Relaxed structures: In0.9375Ga0.0625As/In0.8125Al0.1875As on InAs(001)

Each layer is strained to the substrate's lattice, and an alloy is one quasirandom cell.

A superlattice of the two layers (Al5As48GaIn42), relaxed in r2SCAN:
96
Lattice="8.6069 0 0 0 8.6069 0 0 0 35.823" pbc="T T T"
In 8.588 4.324 0.749
In 8.589 8.584 0.712
In 4.321 4.328 0.765
In 4.321 8.584 0.756
As 2.14 8.598 2.243
As 6.467 0.001 2.273
As 2.147 4.312 2.26
As 6.46 4.303 2.291
In 2.148 2.148 3.789
In 6.46 2.148 3.797
In 2.147 6.459 3.78
In 6.46 6.46 3.789
As 4.314 2.149 5.322
As 8.598 2.151 5.33
As 0.002 6.457 5.3
As 4.303 6.458 5.291
In 4.325 4.323 6.829
In 8.586 4.323 6.834
In 4.325 8.588 6.832
In 8.586 8.589 6.836
As 2.153 0.001 8.312
As 2.153 4.304 8.313
As 6.456 4.403 8.401
As 6.455 8.508 8.399
In 2.151 2.15 9.819
In 6.457 2.151 9.819
In 2.151 6.457 9.819
Ga 6.457 6.458 9.82
As 4.403 6.458 11.234
As 8.509 6.464 11.244
As 0.001 2.143 11.331
As 4.304 2.15 11.321
In 4.323 4.325 12.794
In 8.589 4.324 12.797
In 4.323 8.587 12.802
In 8.588 8.586 12.832
As 2.153 4.313 14.296
As 6.456 4.303 14.328
As 2.169 8.598 14.329
As 6.437 0.001 14.361
In 2.175 6.441 15.843
In 2.175 2.168 15.851
In 6.434 2.167 15.86
In 6.433 6.44 15.852
As 0.001 6.468 17.321
As 8.599 2.14 17.352
As 4.314 2.256 17.433
As 4.302 6.351 17.402
Al 4.32 4.323 18.825
In 8.585 4.321 18.825
In 4.322 8.59 18.827
In 8.582 8.589 18.872
As 2.253 4.306 20.188
As 2.17 0.001 20.324
As 6.35 4.406 20.278
As 6.427 8.505 20.413
In 2.197 2.195 21.765
In 6.414 2.189 21.762
In 2.192 6.415 21.767
Al 6.415 6.417 21.765
As 8.506 6.438 23.121
As 0.001 2.158 23.21
As 4.406 6.349 23.245
As 4.306 2.252 23.336
Al 4.321 4.32 24.692
In 8.59 4.321 24.688
In 4.319 8.584 24.697
In 8.588 8.581 24.689
As 2.255 4.315 26.076
As 6.351 4.302 26.105
As 6.445 0 26.228
As 2.159 8.599 26.199
In 2.195 2.195 27.676
In 6.416 2.194 27.683
In 2.194 6.415 27.669
In 6.413 6.413 27.676
As 8.6 2.17 29.149
As 0 6.434 29.117
As 4.316 2.257 29.281
As 4.303 6.35 29.252
In 8.581 8.588 30.63
Al 4.32 4.322 30.674
In 8.584 4.32 30.665
In 4.323 8.591 30.667
As 2.25 4.306 32.036
As 2.139 0.001 32.118
As 6.353 4.406 32.127
As 6.462 8.506 32.208
In 2.17 2.177 33.585
In 6.439 2.173 33.583
In 2.167 6.434 33.587
Al 6.439 6.436 33.584
As 8.504 6.432 34.979
As 4.406 6.456 35.016
As 0.001 2.17 35.069
As 4.304 2.152 35.109
